Relaxed surfaces of HfSr2S4 (Pbca)

Miller indices refer to the conventional cell with roughly a = 6.8 Å, b = 6.9 Å, c = 15.3 Å. A slab's termination, or an adsorbate's site, needn't be the most stable one. Unless it was free, the lattice is the bulk crystal's, which may come from another functional.

A (001) slab (4 Hf, 16 S and 8 Sr atoms), relaxed in r2SCAN:
28
Lattice="6.8372 0 0 0 7.0827 0 0 0 27.8822" pbc="T T F"
S 0.468 0.145 7.689
S 2.95 3.687 7.689
Sr 0.129 3.041 8.079
Sr 3.29 6.582 8.079
S 4.776 1.419 9.759
S 5.479 4.96 9.759
Hf 3.417 3.52 10.14
Hf 0.001 7.061 10.14
S 1.356 2.117 10.607
S 2.063 5.658 10.607
Sr 3.461 0.489 12.418
Sr 6.794 4.03 12.418
S 3.901 3.435 12.649
S 6.355 6.976 12.649
S 0.482 3.435 15.233
S 2.936 6.976 15.233
Sr 0.043 0.489 15.464
Sr 3.376 4.03 15.464
S 4.774 2.117 17.275
S 5.481 5.658 17.275
Hf 6.836 3.52 17.742
Hf 3.42 7.061 17.742
S 1.358 1.419 18.123
S 2.061 4.96 18.123
Sr 3.548 3.041 19.803
Sr 6.708 6.582 19.803
S 3.887 0.145 20.193
S 6.369 3.687 20.193

A (010) slab (8 Hf, 32 S and 16 Sr atoms), relaxed in r2SCAN:
56
Lattice="6.8372 0 0 0 15.0281 0 0 0 28.8931" pbc="T T F"
S 5.669 7.649 7.856
S 2.251 14.893 7.856
S 2.899 9.933 8.773
S 6.318 12.61 8.773
Hf 3.716 7.695 9.177
Hf 0.297 14.847 9.177
S 0.123 2.381 9.26
S 3.542 5.133 9.26
Sr 3.15 2.237 9.356
Sr 6.569 5.277 9.356
Sr 0.062 9.799 9.476
Sr 3.481 12.743 9.476
S 4.852 0.206 10.593
S 1.433 7.309 10.593
S 4.803 8.036 11.315
S 1.385 14.507 11.315
Sr 6.82 2.115 12.242
Sr 3.401 5.399 12.242
S 2.956 2.469 12.566
S 6.375 5.045 12.566
Hf 0.119 7.612 12.611
S 0.494 10.075 12.625
S 3.912 12.467 12.625
Hf 3.538 14.93 12.611
Sr 3.359 9.718 13.292
Sr 6.777 12.825 13.292
S 5.426 0.376 14.169
S 2.007 7.138 14.169
S 5.426 7.89 14.724
S 2.007 14.652 14.724
Sr 3.359 2.204 15.601
Sr 6.777 5.31 15.601
Hf 0.119 0.098 16.282
S 0.494 2.561 16.268
S 3.912 4.953 16.268
Hf 3.538 7.416 16.282
S 2.956 9.983 16.327
S 6.375 12.559 16.327
Sr 6.82 9.629 16.651
Sr 3.401 12.913 16.651
S 4.803 0.522 17.579
S 1.385 6.992 17.579
S 4.852 7.72 18.3
S 1.433 14.823 18.3
Sr 0.062 2.285 19.417
Sr 3.481 5.229 19.417
Sr 3.15 9.751 19.537
Sr 6.569 12.791 19.537
S 0.123 9.895 19.633
S 3.542 12.647 19.633
Hf 3.716 0.181 19.717
Hf 0.297 7.333 19.717
S 2.899 2.419 20.12
S 6.318 5.095 20.12
S 5.669 0.135 21.037
S 2.251 7.379 21.037
